Relaxed structures from a DFT study of a vacancy of Ga next to interstitial H in InGaZnO4 (P2/m)

They can include metastable forms and reference structures, such as a clean host or a free molecule. Learned potentials proposed many of the starting structures, and made any amorphous part.

A periodic cell (Ga23HIn24O96Zn24, charge +1, net moment 1 μB), relaxed in HSE06:
168
Lattice="-6.6269 -7.6318 8.5523 -6.6422 7.5823 -8.6074 -3.3892 -9.5682 -8.6349" pbc="T T T"
O -9.961 -1.949 -14.926
Ga -8.347 -2.928 -14.744
O -13.365 -5.813 -12.777
O -6.705 -5.764 -12.809
O -8.346 -2.936 -12.796
O -9.986 -0.059 -12.809
O -9.983 -5.788 -12.678
O -11.598 -2.928 -12.672
O -8.318 2.852 -12.633
In -11.669 -4.854 -11.708
In -8.35 -4.837 -11.661
In -9.964 -1.968 -11.68
In -6.71 -1.952 -11.696
In -8.33 0.914 -11.659
O -11.709 -6.757 -10.702
O -6.697 -3.87 -10.686
O -8.35 -1.013 -10.676
O -10.005 -3.884 -10.564
O -8.32 -6.76 -10.547
Zn -11.678 -6.737 -8.724
Zn -5.037 -6.722 -8.695
Zn -6.676 -3.861 -8.693
Zn -8.33 -1.007 -8.688
Ga -15.001 -6.788 -8.598
Ga -8.368 -6.748 -8.619
Ga -10.014 -3.883 -8.624
Ga -11.648 -1.011 -8.605
Ga -6.682 1.869 -8.581
Ga -5.055 -0.983 -8.549
O -13.379 -7.749 -8.41
O -8.394 -4.863 -8.423
O -11.632 -4.792 -8.357
O -4.959 -4.78 -8.36
O -10.044 -1.999 -8.425
O -6.715 3.755 -8.377
O -6.752 -7.776 -8.269
O -9.973 -7.638 -8.303
O -6.638 -1.933 -8.283
O -8.266 0.921 -8.295
O -13.382 -9.633 -6.459
O -15.027 -6.737 -6.502
O -10.048 -3.886 -6.484
O -3.382 -3.847 -6.491
O -11.698 -1.039 -6.496
O -5.028 -1.031 -6.463
O -10.086 -9.484 -6.398
O -11.62 -6.66 -6.353
O -8.413 -6.712 -6.428
O -13.269 -3.831 -6.402
O -6.587 -3.823 -6.356
O -6.693 1.834 -6.435
O -8.364 4.656 -6.397
O -4.947 -6.633 -6.34
O -8.251 -0.973 -6.327
O -9.897 1.864 -6.329
O -4.924 4.762 -6.309
Ga -10.019 -7.605 -6.155
Ga -11.653 -4.786 -6.168
Zn -11.713 -10.597 -6.089
H -9.278 -9.906 -6.064
Zn -13.321 -7.69 -6.109
Ga -3.349 -7.642 -6.133
Zn -6.685 -7.52 -6.089
Zn -8.328 -4.763 -6.074
Ga -4.975 -4.759 -6.103
Zn -9.98 -1.943 -6.084
Ga -6.642 -1.942 -6.124
Ga -8.291 0.909 -6.142
Zn -4.975 -10.591 -6.042
O -6.898 -9.712 -6.033
Zn -3.341 -1.932 -5.993
Zn -4.992 0.916 -6.043
Zn -6.637 3.76 -6.036
O -7.7 -10.069 -5.063
O -10.01 -7.698 -4.205
O -11.655 -4.789 -4.228
O -4.981 -4.766 -4.182
O -13.275 -1.966 -4.238
O -6.64 -1.951 -4.191
O -8.298 0.908 -4.198
O -9.97 -13.391 -4.062
O -11.594 -10.504 -4.088
O -13.296 -7.655 -4.124
O -6.611 -7.638 -4.118
O -8.286 -4.779 -4.093
O -9.96 -1.936 -4.103
O -11.61 0.899 -4.089
O -4.973 0.915 -4.061
O -3.328 -1.927 -4.035
In -11.665 -12.454 -3.127
In -11.671 -6.679 -3.119
In -8.319 -6.707 -3.137
In -4.981 -6.665 -3.087
In -9.971 -3.851 -3.102
In -13.296 -3.846 -3.072
In -11.619 -1.008 -3.078
In -8.304 -1.001 -3.101
In -9.939 1.817 -3.091
In -6.634 1.864 -3.058
In -3.313 1.899 -3.142
In -8.344 -12.6 -2.954
In -6.548 -9.51 -3.032
In -6.647 -3.841 -3.022
In -3.341 -3.807 -2.955
In -5.003 -0.993 -2.995
In -10.133 -9.497 -2.918
O -6.771 -11.442 -2.177
O -8.334 -8.707 -2.203
O -11.708 -14.381 -2.122
O -9.933 -11.454 -2.056
O -9.995 -5.789 -2.121
O -3.352 -5.759 -2.057
O -11.639 -2.92 -2.086
O -6.698 -0.031 -2.071
O -11.741 -8.567 -1.955
O -4.958 -8.574 -1.957
O -6.668 -5.79 -1.984
O -13.297 -5.749 -1.978
O -8.334 -2.887 -1.979
O -5.024 -2.9 -2.011
O -9.956 -0.056 -1.957
O -3.252 0.033 -2.032
O -8.354 -14.449 -1.936
O -1.644 -2.8 -1.905
Ga -3.359 -0.023 -0.179
Zn -6.687 -11.461 -0.127
Zn -8.325 -8.624 -0.14
Zn -9.978 -5.758 -0.132
Zn -3.335 -5.732 -0.061
Zn -11.623 -2.903 -0.1
Zn -6.625 -0.034 -0.067
Ga -9.995 -11.484 -0.041
O -10.054 -9.597 0.026
Ga -6.675 -5.752 -0.024
Ga -8.319 -2.907 -0.035
Ga -1.692 -2.859 0.042
Ga -9.962 -0.06 -0.02
Zn -0.027 -0.012 -0.037
O -8.392 -12.474 0.06
O -6.745 -3.888 0.108
Zn -4.988 -2.832 0.125
O -4.906 -0.881 0.084
O -6.619 -9.525 0.209
O -11.693 -6.733 0.171
O -8.282 -6.704 0.242
O -5.058 -6.718 0.176
O -3.241 -3.813 0.236
O -8.361 -1.032 0.203
O -9.973 -15.281 0.292
O -9.919 -3.828 0.289
O -11.574 -0.962 0.296
O -1.805 -0.941 0.365
O -6.707 -5.784 2.11
O -8.264 -8.593 2.217
O -9.902 -5.728 2.25
O -4.935 -3.029 2.181
O -8.328 -2.941 2.174
Ga -6.645 -9.539 2.438
Ga -8.291 -6.7 2.404
Ga -9.936 -3.845 2.421
Zn -4.991 -6.668 2.524
Ga -3.353 -3.833 2.494
Zn -8.324 -12.397 2.563
Zn -6.602 -3.84 2.556
O -8.272 -6.697 4.346
In -8.279 -8.601 5.434
In -6.646 -5.774 5.523
O -6.672 -7.676 6.533

A periodic cell (Ga23HIn24O96Zn24, charge -2), relaxed in HSE06:
168
Lattice="-6.6269 -7.6318 8.5523 -6.6422 7.5823 -8.6074 -3.3892 -9.5682 -8.6349" pbc="T T T"
Zn -10.016 -1.981 -17.118
O -9.945 -2.185 -15.109
Ga -8.361 -2.954 -14.739
H -9.19 0.395 -14.662
O -13.314 -5.779 -12.848
O -6.703 -5.773 -12.781
O -8.345 -2.931 -12.794
O -10.001 -5.758 -12.703
O -11.657 -2.916 -12.685
O -9.98 -0.05 -12.668
O -8.314 2.799 -12.676
In -11.668 -4.819 -11.696
In -8.36 -4.815 -11.681
In -6.691 -1.963 -11.667
In -10.001 -1.931 -11.726
In -8.37 0.876 -11.655
O -11.69 -6.743 -10.708
O -6.733 -3.863 -10.664
O -8.395 -6.71 -10.564
O -5.144 -6.697 -10.602
O -10.011 -3.853 -10.565
O -8.327 -1.05 -10.632
Zn -11.689 -6.743 -8.726
Zn -6.697 -3.842 -8.678
Zn -8.345 -1.003 -8.673
Ga -8.383 -6.743 -8.611
Ga -10.023 -3.876 -8.631
Ga -5.024 -0.991 -8.593
Ga -6.683 1.859 -8.595
O -6.814 -7.744 -8.475
Zn -5.024 -6.71 -8.503
O -13.39 -7.738 -8.411
O -8.418 -4.85 -8.413
O -4.976 -4.689 -8.394
O -10.065 -1.998 -8.382
O -6.717 3.735 -8.402
O -9.993 -7.665 -8.327
O -11.618 -4.805 -8.318
O -6.626 -1.894 -8.28
O -8.288 0.943 -8.277
O -13.373 -9.669 -6.488
O -6.749 -9.606 -6.461
O -15.05 -6.795 -6.519
O -8.418 -6.756 -6.466
O -5.171 -6.546 -6.494
O -8.355 4.691 -6.453
O -11.622 -6.708 -6.358
O -13.259 -3.855 -6.353
O -10.048 -3.899 -6.442
O -3.432 -3.851 -6.431
O -11.697 -1.028 -6.431
O -5.05 -0.992 -6.418
O -6.697 1.853 -6.437
O -9.964 -9.555 -6.348
O -6.641 -3.776 -6.344
O -8.274 -0.952 -6.33
O -9.933 1.884 -6.308
O -4.887 4.725 -6.322
Ga -8.342 -10.523 -6.166
Ga -10.004 -7.674 -6.159
Ga -11.646 -4.826 -6.16
Zn -11.668 -10.567 -6.081
Zn -5.007 -10.483 -6.068
Zn -13.332 -7.742 -6.101
Zn -6.652 -7.657 -6.068
Zn -8.324 -4.822 -6.082
Ga -5.04 -4.787 -6.134
Zn -9.991 -1.957 -6.064
Ga -6.655 -1.914 -6.138
Ga -8.303 0.933 -6.145
Zn -6.64 3.806 -6.056
Zn -3.345 -1.921 -6.038
Zn -4.987 0.944 -6.037
O -8.343 -10.519 -4.222
O -10.002 -7.676 -4.215
O -11.649 -4.836 -4.22
O -5.017 -4.771 -4.186
O -13.294 -1.983 -4.207
O -6.66 -1.93 -4.192
O -8.29 0.924 -4.206
O -11.636 -10.545 -4.092
O -13.292 -7.681 -4.118
O -6.667 -7.652 -4.076
O -8.301 -4.795 -4.088
O -9.959 -1.932 -4.075
O -3.309 -1.914 -4.054
O -4.962 0.959 -4.056
O -10.001 -13.426 -4.022
O -11.639 0.927 -4.006
In -8.332 -12.42 -3.131
In -9.992 -9.577 -3.105
In -6.672 -9.557 -3.079
In -11.655 -6.732 -3.106
In -8.319 -6.713 -3.084
In -4.979 -6.71 -3.12
In -13.306 -3.884 -3.107
In -9.976 -3.865 -3.101
In -6.655 -3.85 -3.069
In -3.348 -3.833 -3.064
In -8.303 -0.988 -3.081
In -4.991 -0.972 -3.075
In -9.939 1.876 -3.113
In -6.634 1.891 -3.066
In -11.664 -12.451 -3.043
In -11.628 -1.007 -3.033
In -1.672 -0.972 -3.003
In -3.321 1.896 -3.002
O -6.702 -11.473 -2.084
O -8.358 -8.63 -2.086
O -10.005 -5.785 -2.101
O -11.646 -2.965 -2.104
O -5.025 -2.88 -2.065
O -6.664 -0.033 -2.073
O -8.212 -14.259 -2.003
O -9.953 -11.454 -1.986
O -11.641 -8.627 -1.98
O -13.308 -5.792 -1.984
O -6.647 -5.756 -1.969
O -3.38 -5.702 -2.029
O -8.308 -2.898 -1.965
O -9.907 -0.014 -1.974
O -5.043 -8.619 -1.925
O -1.686 -2.906 -1.93
O -3.363 -0.033 -1.942
O -9.936 -15.254 -0.234
Ga -8.37 -14.352 -0.058
Zn -6.688 -11.472 -0.104
Zn -8.318 -8.601 -0.1
Zn -9.957 -5.772 -0.111
Zn -3.367 -5.733 -0.067
Zn -11.604 -2.928 -0.11
Zn -5.006 -2.89 -0.082
Zn -6.638 -0.028 -0.088
Ga -9.998 -11.465 -0.044
Ga -5.036 -8.608 -0.007
Ga -6.67 -5.764 -0.02
Ga -8.307 -2.915 -0.015
Ga -1.698 -2.871 0.023
Ga -9.94 -0.056 -0.03
Ga -3.358 -0.033 0.01
O -1.778 -1.011 0.148
O -8.395 -12.463 0.205
O -10.033 -9.577 0.178
O -11.69 -6.74 0.163
O -5.068 -6.733 0.209
O -6.704 -3.888 0.169
O -11.483 -1.014 0.168
O -8.331 -1.036 0.188
O -6.63 -9.54 0.32
O -8.26 -6.68 0.262
O -9.891 -3.848 0.279
O -3.306 -3.799 0.336
O -4.957 -0.964 0.33
O -6.699 -5.768 2.16
O -8.315 -2.935 2.16
O -8.248 -8.554 2.273
O -9.874 -5.732 2.265
O -4.942 -2.847 2.306
Zn -8.368 -12.413 2.505
Ga -6.645 -9.55 2.469
Ga -8.272 -6.688 2.549
Ga -9.914 -3.852 2.473
Ga -3.309 -3.802 2.46
Zn -5.013 -6.683 2.621
Zn -6.635 -3.858 2.637
O -8.284 -6.688 4.467
In -6.618 -5.728 5.836
O -6.659 -7.743 6.574

A periodic cell (Ga23HIn24O96Zn24), relaxed in HSE06:
168
Lattice="-6.6269 -7.6318 8.5523 -6.6422 7.5823 -8.6074 -3.3892 -9.5682 -8.6349" pbc="T T T"
O -9.988 -1.953 -14.939
Ga -8.37 -2.918 -14.739
O -13.349 -5.822 -12.792
O -6.708 -5.762 -12.801
O -8.346 -2.928 -12.795
O -9.994 -0.058 -12.806
O -9.985 -5.789 -12.677
O -11.565 -2.947 -12.679
O -8.323 2.847 -12.64
In -11.668 -4.841 -11.704
In -8.353 -4.832 -11.661
In -9.982 -1.967 -11.676
In -6.707 -1.95 -11.695
In -8.337 0.91 -11.671
O -11.71 -6.747 -10.696
O -6.697 -3.864 -10.687
O -8.355 -1.015 -10.677
O -9.996 -3.886 -10.554
O -8.33 -6.75 -10.542
Zn -11.678 -6.734 -8.716
Zn -5.052 -6.729 -8.678
Zn -6.676 -3.865 -8.691
Zn -8.331 -1.014 -8.691
Zn -9.976 1.839 -8.661
Ga -13.358 -9.621 -8.646
Ga -15.009 -6.775 -8.613
Ga -8.364 -6.753 -8.602
Ga -10.013 -3.885 -8.619
Ga -5.052 -0.99 -8.556
Ga -6.68 1.866 -8.586
O -13.388 -7.74 -8.418
O -8.393 -4.862 -8.419
O -11.638 -4.785 -8.354
O -4.961 -4.78 -8.384
O -10.052 -1.997 -8.426
O -6.709 3.749 -8.383
O -6.758 -7.78 -8.317
O -9.978 -7.646 -8.301
O -6.638 -1.935 -8.287
O -8.257 0.912 -8.295
O -13.389 -9.631 -6.462
O -15.04 -6.748 -6.5
O -10.045 -3.891 -6.482
O -3.404 -3.862 -6.48
O -11.696 -1.036 -6.489
O -5.035 -1.027 -6.458
O -10.024 -9.494 -6.362
O -11.617 -6.665 -6.361
O -8.4 -6.721 -6.442
O -4.972 -6.655 -6.354
O -13.269 -3.838 -6.382
O -6.585 -3.828 -6.35
O -6.691 1.837 -6.43
O -8.369 4.654 -6.42
O -8.248 -0.979 -6.322
O -9.891 1.852 -6.344
O -4.933 4.77 -6.303
Ga -10.004 -7.612 -6.151
Ga -11.655 -4.79 -6.169
Zn -11.69 -10.577 -6.097
Zn -5.1 -10.563 -6.053
Zn -13.328 -7.686 -6.11
Zn -6.707 -7.662 -6.05
Ga -3.37 -7.65 -6.132
Zn -8.321 -4.784 -6.068
Ga -4.988 -4.789 -6.083
Zn -9.985 -1.945 -6.086
Ga -6.639 -1.948 -6.113
Ga -8.286 0.904 -6.141
O -6.878 -9.647 -6.03
Zn -3.353 -1.945 -5.989
Zn -4.996 0.914 -6.025
Zn -6.648 3.772 -6.034
H -9.215 -9.872 -5.943
O -7.743 -10.063 -4.92
O -10.02 -7.664 -4.202
O -11.653 -4.79 -4.227
O -4.981 -4.769 -4.169
O -13.275 -1.959 -4.242
O -6.641 -1.946 -4.181
O -8.302 0.914 -4.196
O -9.977 -13.382 -4.077
O -11.597 -10.498 -4.096
O -13.295 -7.654 -4.124
O -6.615 -7.54 -4.073
O -8.296 -4.763 -4.086
O -9.963 -1.927 -4.103
O -11.608 0.912 -4.087
O -3.337 -1.925 -4.027
O -4.973 0.914 -4.045
In -6.607 -9.51 -3.173
In -11.66 -12.443 -3.121
In -11.67 -6.678 -3.109
In -8.321 -6.69 -3.109
In -13.298 -3.845 -3.088
In -9.976 -3.841 -3.098
In -11.624 -1 -3.082
In -8.306 -0.993 -3.1
In -9.941 1.83 -3.079
In -6.634 1.87 -3.05
In -3.315 1.902 -3.117
In -8.332 -12.557 -3.03
In -10.102 -9.488 -2.971
In -4.99 -6.666 -3.05
In -6.652 -3.837 -3.021
In -3.34 -3.81 -2.953
In -5 -0.99 -2.952
O -6.77 -11.435 -2.184
O -8.346 -8.682 -2.179
O -11.704 -14.368 -2.121
O -9.921 -11.44 -2.069
O -10.003 -5.771 -2.106
O -3.348 -5.767 -2.052
O -11.645 -2.913 -2.091
O -6.712 -0.022 -2.065
O -8.351 -14.403 -1.953
O -11.722 -8.578 -1.962
O -4.999 -8.601 -1.97
O -6.677 -5.758 -1.953
O -13.301 -5.75 -1.983
O -8.342 -2.872 -1.97
O -5.029 -2.916 -2.011
O -9.96 -0.049 -1.952
O -3.244 0.032 -2.023
O -1.634 -2.803 -1.918
Zn -6.691 -11.454 -0.161
Zn -8.33 -8.627 -0.153
Ga -3.366 -0.036 -0.15
Zn -9.983 -5.755 -0.117
Zn -11.628 -2.899 -0.103
Ga -10 -11.485 -0.049
Ga -5.022 -8.602 -0.023
Ga -6.686 -5.75 -0.008
Ga -8.329 -2.898 -0.029
Ga -1.687 -2.863 0.035
O -4.918 -0.91 0.003
Zn -6.618 -0.037 -0.049
Zn -0.035 -0.011 -0.03
O -8.394 -12.463 0.09
O -10.056 -9.604 0.058
O -6.768 -3.886 0.124
Zn -4.986 -2.854 0.121
O -11.696 -6.739 0.165
O -5.065 -6.727 0.167
O -3.229 -3.825 0.194
O -8.361 -1.019 0.221
O -9.972 -15.275 0.27
O -6.631 -9.53 0.252
O -8.293 -6.708 0.256
O -9.928 -3.821 0.294
O -11.577 -0.961 0.293
O -1.798 -0.953 0.331
O -6.713 -5.796 2.111
O -4.939 -3.107 2.136
O -8.276 -8.595 2.238
O -8.342 -2.931 2.179
O -9.911 -5.723 2.251
Ga -6.648 -9.54 2.424
Ga -8.302 -6.706 2.411
Ga -9.946 -3.836 2.432
Zn -8.333 -12.402 2.546
Zn -4.99 -6.669 2.524
Zn -6.622 -3.845 2.545
Ga -3.343 -3.84 2.49
O -8.274 -6.685 4.352
In -8.281 -8.595 5.434
In -6.643 -5.757 5.531
O -6.668 -7.666 6.531

A periodic cell (Ga23HIn24O96Zn24, charge -1, net moment 1 μB), relaxed in HSE06:
168
Lattice="-6.6269 -7.6318 8.5523 -6.6422 7.5823 -8.6074 -3.3892 -9.5682 -8.6349" pbc="T T T"
O -9.961 -1.949 -14.954
Ga -8.353 -2.919 -14.736
O -13.344 -5.807 -12.806
O -6.726 -5.778 -12.801
O -8.346 -2.928 -12.795
O -9.986 -0.07 -12.799
O -9.995 -5.788 -12.682
O -11.563 -2.947 -12.693
O -8.317 2.835 -12.65
In -11.68 -4.837 -11.701
In -8.365 -4.834 -11.667
In -9.988 -1.97 -11.67
In -6.69 -1.962 -11.674
In -8.328 0.901 -11.677
O -11.707 -6.746 -10.692
O -6.727 -3.88 -10.666
O -8.348 -1.022 -10.674
O -10.002 -3.886 -10.553
O -8.345 -6.747 -10.544
Zn -11.678 -6.732 -8.712
Zn -5.051 -6.73 -8.67
Zn -6.689 -3.866 -8.679
Zn -8.323 -1.017 -8.687
Zn -9.972 1.838 -8.671
Ga -13.357 -9.615 -8.648
Ga -8.367 -6.749 -8.604
Ga -10.018 -3.882 -8.619
Ga -5.032 -1.006 -8.584
Ga -6.673 1.854 -8.597
Ga -8.319 4.713 -8.592
O -13.395 -7.732 -8.438
O -8.405 -4.86 -8.413
O -10.051 -1.995 -8.428
O -6.701 3.737 -8.393
O -6.76 -7.764 -8.346
O -9.978 -7.647 -8.301
O -11.636 -4.785 -8.339
O -5.002 -4.796 -8.265
O -6.624 -1.934 -8.299
O -8.254 0.911 -8.3
O -13.381 -9.628 -6.482
O -15.027 -6.762 -6.485
O -8.393 -6.717 -6.454
O -10.045 -3.885 -6.473
O -11.684 -1.026 -6.478
O -10.014 -9.5 -6.368
O -11.615 -6.671 -6.366
O -3.404 -3.862 -6.445
O -13.256 -3.833 -6.359
O -5.046 -1.022 -6.442
O -6.685 1.833 -6.431
O -9.885 1.856 -6.354
O -8.36 4.654 -6.439
O -4.951 -6.668 -6.335
O -6.608 -3.811 -6.32
O -8.246 -0.975 -6.326
O -4.932 4.769 -6.304
O -6.759 -9.591 -6.175
Ga -11.65 -4.794 -6.165
Zn -11.684 -10.585 -6.096
Zn -5.046 -10.565 -6.067
Zn -13.322 -7.689 -6.103
Ga -3.351 -7.651 -6.125
Ga -9.995 -7.615 -6.148
Zn -6.687 -7.631 -6.057
Zn -8.329 -4.784 -6.059
Ga -5 -4.791 -6.104
Zn -9.983 -1.941 -6.082
Ga -6.638 -1.939 -6.093
Ga -8.284 0.908 -6.136
H -9.187 -9.868 -5.959
Zn -3.352 -1.936 -5.999
Zn -4.996 0.906 -6.014
Zn -6.647 3.769 -6.038
O -7.666 -10.036 -5.088
O -10.003 -7.663 -4.214
O -11.643 -4.808 -4.223
O -4.991 -4.777 -4.176
O -13.268 -1.955 -4.238
O -6.646 -1.936 -4.162
O -8.31 0.921 -4.193
O -10.027 -13.398 -4.095
O -11.65 -10.537 -4.111
O -13.284 -7.668 -4.116
O -6.619 -7.545 -4.081
O -8.299 -4.77 -4.078
O -9.958 -1.926 -4.099
O -11.605 0.924 -4.086
O -3.337 -1.92 -4.025
O -4.976 0.91 -4.033
In -6.649 -9.535 -3.222
In -11.687 -12.458 -3.103
In -8.383 -12.432 -3.115
In -11.644 -6.717 -3.102
In -8.323 -6.701 -3.097
In -4.994 -6.678 -3.055
In -13.289 -3.857 -3.105
In -9.976 -3.846 -3.094
In -11.622 -0.992 -3.089
In -8.312 -0.984 -3.087
In -9.958 1.867 -3.074
In -3.32 1.891 -3.095
In -10.022 -9.598 -3.048
In -6.654 -3.841 -3.024
In -3.339 -3.819 -2.978
In -6.642 1.871 -3.049
In -4.995 -0.991 -2.928
O -6.738 -11.434 -2.16
O -8.327 -8.656 -2.15
O -11.719 -14.38 -2.103
O -10.002 -5.77 -2.098
O -3.345 -5.773 -2.063
O -11.646 -2.911 -2.099
O -6.714 -0.018 -2.056
O -8.354 -14.326 -1.982
O -11.651 -8.627 -1.986
O -5.01 -8.611 -1.981
O -13.289 -5.765 -1.991
O -6.673 -5.759 -1.953
O -8.346 -2.872 -1.967
O -5.024 -2.929 -2.016
O -9.965 -0.033 -1.955
O -3.243 0.023 -2
O -10.059 -11.524 -1.941
O -1.625 -2.817 -1.936
Zn -6.693 -11.451 -0.161
Zn -8.327 -8.632 -0.151
Zn -9.982 -5.766 -0.113
Zn -11.627 -2.902 -0.113
Ga -3.36 -0.04 -0.105
Ga -8.362 -14.335 -0.04
Ga -10.025 -11.499 -0.003
Ga -5.024 -8.604 -0.04
Ga -6.686 -5.755 -0.009
Ga -8.335 -2.904 -0.023
O -4.918 -0.922 -0.008
Zn -6.616 -0.039 -0.038
O -10.042 -9.606 0.135
O -6.77 -3.891 0.116
Zn -4.983 -2.868 0.11
O -8.388 -12.454 0.16
O -11.695 -6.757 0.15
O -5.061 -6.73 0.161
O -3.219 -3.827 0.178
O -8.361 -1.02 0.211
O -9.957 -15.263 0.255
O -6.623 -9.529 0.281
O -8.291 -6.708 0.267
O -9.936 -3.83 0.287
O -11.57 -0.968 0.282
O -1.767 -0.964 0.294
O -6.709 -5.799 2.108
O -4.939 -3.131 2.117
O -9.915 -5.729 2.249
O -8.351 -2.938 2.152
O -8.266 -8.589 2.258
Ga -6.637 -9.534 2.424
Ga -8.298 -6.705 2.42
Ga -9.951 -3.844 2.436
Zn -8.324 -12.408 2.526
Zn -4.984 -6.662 2.526
Zn -6.628 -3.846 2.544
Ga -3.335 -3.835 2.491
O -8.279 -6.682 4.361
In -8.28 -8.593 5.441
In -6.638 -5.735 5.537
O -6.659 -7.652 6.523
Zn -6.646 -7.634 8.513

A periodic cell (Ga23HIn24O96Zn24, net moment 2 μB), relaxed in HSE06:
168
Lattice="-6.6269 -7.6318 8.5523 -6.6422 7.5823 -8.6074 -3.3892 -9.5682 -8.6349" pbc="T T T"
Zn -10.013 -2.014 -17.168
O -9.931 -2.192 -15.167
H -9.166 0.424 -14.637
O -13.333 -5.793 -12.836
O -6.68 -5.781 -12.759
O -8.356 -2.926 -12.811
O -9.993 -5.769 -12.697
O -11.638 -2.908 -12.745
O -9.983 -0.051 -12.685
O -8.317 2.82 -12.667
In -11.666 -4.828 -11.712
In -8.363 -4.816 -11.676
In -9.998 -1.923 -11.709
In -6.686 -1.949 -11.667
In -8.366 0.882 -11.663
O -11.697 -6.744 -10.704
O -6.732 -3.862 -10.67
O -8.37 -6.721 -10.556
O -5.103 -6.715 -10.557
O -10.023 -3.849 -10.583
O -8.327 -1.046 -10.64
Zn -11.699 -6.736 -8.719
Zn -6.716 -3.825 -8.682
Zn -8.346 -0.998 -8.675
Ga -8.399 -6.726 -8.612
Zn -5.051 -6.69 -8.565
Ga -10.039 -3.866 -8.637
Ga -5.019 -0.987 -8.602
Ga -6.679 1.845 -8.596
Ga -8.331 4.685 -8.575
O -13.413 -7.739 -8.425
O -6.79 -7.725 -8.42
O -8.427 -4.838 -8.428
O -4.988 -4.709 -8.413
O -10.071 -1.99 -8.408
O -6.71 3.725 -8.386
O -9.994 -7.665 -8.334
O -11.632 -4.796 -8.326
O -6.621 -1.89 -8.291
O -8.286 0.942 -8.275
O -5.166 -6.526 -6.568
O -13.373 -9.661 -6.51
O -6.749 -9.606 -6.475
O -15.033 -6.768 -6.508
O -8.414 -6.747 -6.487
O -10.053 -3.892 -6.459
O -3.43 -3.848 -6.461
O -9.961 -9.554 -6.367
O -11.622 -6.7 -6.377
O -6.636 -3.777 -6.368
O -11.696 -1.035 -6.438
O -5.043 -0.999 -6.426
O -6.693 1.838 -6.428
O -8.352 4.681 -6.443
O -13.263 -3.84 -6.343
O -8.274 -0.957 -6.333
O -9.933 1.878 -6.309
O -4.879 4.717 -6.309
Ga -14.951 -10.607 -6.179
Ga -8.352 -10.531 -6.173
Ga -10.007 -7.669 -6.176
Ga -11.65 -4.816 -6.164
Zn -11.663 -10.565 -6.094
Zn -5.017 -10.497 -6.103
Zn -13.324 -7.73 -6.1
Zn -6.661 -7.658 -6.112
Zn -8.335 -4.806 -6.095
Ga -5.035 -4.746 -6.125
Zn -9.99 -1.956 -6.067
Ga -6.653 -1.907 -6.143
Ga -8.302 0.926 -6.138
Zn -6.634 3.781 -6.051
Zn -3.34 -1.914 -6.039
Zn -4.983 0.934 -6.037
O -8.343 -10.523 -4.233
O -9.998 -7.67 -4.236
O -11.649 -4.827 -4.223
O -5.012 -4.788 -4.207
O -13.287 -1.955 -4.179
O -6.655 -1.939 -4.197
O -8.299 0.918 -4.194
O -11.641 -10.532 -4.105
O -13.29 -7.676 -4.123
O -6.639 -7.645 -4.147
O -8.294 -4.793 -4.108
O -9.954 -1.939 -4.076
O -10.022 -13.413 -4.04
O -3.31 -1.915 -4.048
O -11.638 0.9 -4.014
O -4.958 0.948 -4.046
In -11.665 -12.427 -3.055
In -8.338 -12.424 -3.122
In -9.991 -9.566 -3.121
In -6.671 -9.559 -3.118
In -11.652 -6.725 -3.112
In -8.317 -6.708 -3.124
In -4.97 -6.713 -3.102
In -13.3 -3.883 -3.1
In -9.972 -3.868 -3.108
In -6.657 -3.853 -3.077
In -8.3 -0.995 -3.083
In -4.995 -0.98 -3.073
In -9.944 1.868 -3.091
In -6.639 1.88 -3.059
In -3.343 -3.831 -3.05
In -11.61 -1.02 -3.031
In -1.672 -0.977 -3.018
In -3.326 1.891 -3.019
O -6.692 -11.467 -2.111
O -8.336 -8.616 -2.124
O -9.993 -5.786 -2.114
O -11.643 -2.958 -2.094
O -5.024 -2.891 -2.07
O -6.661 -0.042 -2.07
O -8.287 -14.297 -1.996
O -9.962 -11.453 -1.996
O -11.633 -8.623 -1.991
O -5.059 -8.627 -1.951
O -13.306 -5.788 -1.986
O -6.649 -5.771 -1.988
O -3.377 -5.702 -2.03
O -8.307 -2.906 -1.968
O -9.924 -0.028 -1.963
O -1.676 -2.877 -1.911
O -3.332 -0.022 -1.926
O -9.987 -15.284 -0.052
Ga -9.992 -11.462 -0.051
Zn -6.692 -11.465 -0.12
Zn -8.315 -8.6 -0.133
Zn -9.953 -5.779 -0.13
Zn -3.362 -5.741 -0.064
Zn -11.599 -2.958 -0.107
Zn -5.005 -2.9 -0.085
Zn -6.643 -0.034 -0.086
Ga -8.39 -14.357 -0.046
Ga -5.045 -8.614 -0.018
Ga -6.669 -5.771 -0.037
Ga -8.308 -2.923 -0.023
Ga -9.944 -0.055 -0.022
Ga -3.355 -0.036 0.001
O -8.399 -12.47 0.177
O -10.025 -9.578 0.156
O -11.681 -6.739 0.162
O -5.071 -6.738 0.193
O -6.705 -3.898 0.169
O -11.511 -1.026 0.184
O -8.341 -1.042 0.186
O -1.749 -1.007 0.221
O -6.641 -9.537 0.309
O -8.258 -6.685 0.281
O -9.889 -3.86 0.289
O -3.301 -3.801 0.337
O -4.945 -0.965 0.319
O -6.688 -5.771 2.174
O -8.317 -2.931 2.159
O -8.247 -8.557 2.299
O -9.87 -5.738 2.295
O -4.939 -2.849 2.299
Zn -8.357 -12.394 2.515
Ga -6.644 -9.542 2.472
Ga -8.265 -6.69 2.516
Ga -9.901 -3.863 2.473
Ga -3.313 -3.814 2.466
Zn -5.002 -6.695 2.596
Zn -6.635 -3.854 2.601
O -8.262 -6.679 4.48
In -6.616 -5.729 5.692
O -6.657 -7.696 6.631
